Relaxed crystal structures

BaCa(CO3)2 (R-3m), relaxed in HSE06:
{"group": "R-3m", "cell": {"a": 5.226, "c": 18.035}, "sites": [["Ba", "3a", 0, 0, 0], ["Ca", "3b", 0, 0, 0.5], ["C", "6c", 0, 0, 0.2491], ["O", "18h", 0.1411, 0.8589, 0.2502]]}

CaS2O6 (R-3m), relaxed in HSE06:
{"group": "R-3m", "cell": {"a": 5.751, "c": 16.509}, "sites": [["Ca", "3b", 0, 0, 0.5], ["S", "6c", 0, 0, 0.0649], ["O", "18h", 0.1406, 0.8594, 0.0867]]}

CaS2O6 (R-3m), relaxed in r2SCAN:
{"group": "R-3m", "cell": {"a": 5.751, "c": 16.473}, "sites": [["Ca", "3b", 0, 0, 0.5], ["S", "6c", 0, 0, 0.0654], ["O", "18h", 0.1413, 0.8587, 0.0873]]}

Ca2Hf3O8 (R-3m), relaxed in HSE06:
{"group": "R-3m", "cell": {"a": 6.361, "c": 15.836}, "sites": [["Ca", "6c", 0, 0, 0.3545], ["Hf", "9d", 0.5, 0, 0.5], ["O", "6c", 0, 0, 0.1021], ["O", "18h", 0.1505, 0.8495, 0.2385]]}

Ca2Zr3O8 (R-3m), relaxed in HSE06:
{"group": "R-3m", "cell": {"a": 6.396, "c": 15.811}, "sites": [["Ca", "6c", 0, 0, 0.3547], ["Zr", "9d", 0.5, 0, 0.5], ["O", "6c", 0, 0, 0.1024], ["O", "18h", 0.1503, 0.8497, 0.2387]]}

Ca4MgO5 (R-3m), relaxed in HSE06:
{"group": "R-3m", "cell": {"a": 3.314, "c": 40.605}, "sites": [["Mg", "3a", 0, 0, 0], ["Ca", "6c", 0, 0, 0.2012], ["Ca", "6c", 0, 0, 0.3964], ["O", "6c", 0, 0, 0.0976], ["O", "6c", 0, 0, 0.3046], ["O", "3b", 0, 0, 0.5]]}

SrCa4O5 (Immm), relaxed in HSE06:
{"group": "Immm", "cell": {"a": 3.437, "b": 4.887, "c": 17.246}, "sites": [["Sr", "2a", 0, 0, 0], ["Ca", "4i", 0, 0, 0.2018], ["Ca", "4i", 0, 0, 0.397], ["O", "2d", 0.5, 0, 0.5], ["O", "4j", 0.5, 0, 0.107], ["O", "4j", 0.5, 0, 0.3009]]}
